Relaxed surfaces of Al2Se3 (Imm2)

Miller indices refer to the conventional cell with roughly a = 3.9 Å, b = 11.8 Å, c = 5.5 Å. A slab's termination, or an adsorbate's site, needn't be the most stable one. Unless it was free, the lattice is the bulk crystal's, which may come from another functional.

A (130) slab (12 Al and 18 Se atoms), relaxed in r2SCAN:
30
Lattice="5.6436 0 0 -2.8218 8.2097 0 0 0 30.2244" pbc="T T F"
Se 1.485 1.18 8.116
Se -1.43 4.368 8.136
Se 1.396 6.852 8.224
Al 3.184 2.495 8.856
Al 2.771 5.563 9.545
Al -0.124 7.972 9.559
Se 4.093 1.406 10.847
Se 1.337 4.089 10.986
Se -1.568 6.872 11.155
Al 2.789 2.731 12.338
Al -0.017 5.541 12.408
Se 1.341 1.373 13.735
Se 1.386 6.887 13.695
Se 4.176 4.116 13.769
Al 0.02 8.177 15.043
Al 0.02 2.82 15.181
Se 4.163 1.414 16.49
Se 1.386 4.11 16.529
Se -1.468 6.881 16.455
Al -0.017 5.456 17.816
Al 5.611 0.056 17.886
Se 4.075 4.125 19.069
Se 1.337 6.908 19.239
Se 1.271 1.382 19.377
Al -0.124 3.025 20.666
Al 2.771 5.434 20.679
Al 0.363 0.292 21.368
Se 1.396 4.145 22
Se 4.307 1.607 22.109
Se -1.43 6.629 22.089

A (110) slab (8 Al and 12 Se atoms), relaxed in r2SCAN:
20
Lattice="5.6436 0 0 -2.8218 6.1418 0 0 0 27.3414" pbc="T T F"
Se 1.371 3.314 6.936
Se 4.131 0.884 7.834
Al 0.348 4.986 8.116
Al 2.731 2.55 8.672
Se -1.524 4.446 9.521
Se 1.343 1.899 10.605
Al -0.024 3.783 11.312
Se 1.372 5.584 11.767
Al 2.819 1.211 12.393
Se 4.149 3.116 13.119
Se 1.328 0.61 14.223
Al -0.003 2.515 14.948
Se 1.372 4.283 15.575
Al -0.024 6.084 16.029
Se 4.164 1.827 16.736
Se -1.524 5.421 17.82
Al -0.091 1.176 18.669
Al 0.348 4.882 19.226
Se 1.309 2.842 19.507
Se 4.193 0.412 20.405

A (100) slab (12 Al and 18 Se atoms), relaxed in r2SCAN with the first 10 atoms held:
30
Lattice="5.6436 0 0 0 11.6639 0 0 0 23.5503" pbc="T T F"
Se 1.346 1.929 10.812
Al 0.018 3.969 10.812
Se 1.392 5.832 10.812
Al 0.018 7.695 10.812
Se 1.346 9.735 10.812
Se 4.214 0 12.738
Al 2.84 1.863 12.738
Se 4.168 3.903 12.738
Se 4.168 7.761 12.738
Al 2.84 9.801 12.738
Se 0.587 5.832 6.008
Se 1.496 2.126 6.837
Se 1.496 9.538 6.837
Al 0.255 3.977 7.334
Al 0.255 7.687 7.334
Se 4.182 0 8.76
Al 2.76 1.836 8.799
Al 2.76 9.828 8.799
Se 4.135 3.943 8.938
Se 4.135 7.721 8.938
Se 1.313 1.889 14.613
Se 1.313 9.775 14.613
Al 5.582 3.996 14.751
Se 1.361 5.832 14.79
Al 5.582 7.668 14.751
Al 3.077 1.855 16.217
Al 3.077 9.809 16.217
Se 4.317 3.706 16.713
Se 4.317 7.958 16.713
Se 3.409 0 17.543

A (011) slab (12 Al and 18 Se atoms), relaxed in r2SCAN with the first 14 atoms held:
30
Lattice="6.759 0 0 -2.1954 7.3848 0 0 0 29.1606" pbc="T T F"
Al 2.244 2.676 12.04
Al 1.146 6.369 12.04
Se 4.559 3.365 12.347
Se 3.461 7.057 12.347
Al 5.788 1.721 13.663
Al 4.691 5.413 13.663
Se 1.21 2.369 14.089
Se 0.113 6.062 14.089
Se 4.582 1.362 15.747
Se 3.485 5.055 15.747
Al 4.6 3.377 17.12
Al 3.503 7.069 17.12
Se 1.254 0.373 17.427
Se 0.156 4.065 17.427
Se 2.544 2.82 7.281
Se 0.88 6.523 7.51
Al 3.97 1.245 8.28
Se 6.256 1.676 8.352
Al 2.359 4.778 8.599
Al -1.304 7.197 8.689
Se 4.58 5.161 9.257
Se 2.554 0.766 10.566
Se 1.102 4.344 10.713
Al 1.344 2.478 18.849
Al 0.103 5.984 18.858
Se 3.544 3.128 19.174
Se 2.388 6.873 19.164
Al 6.732 0.035 20.207
Se 0.198 2.189 20.878
Se -0.886 5.706 20.928
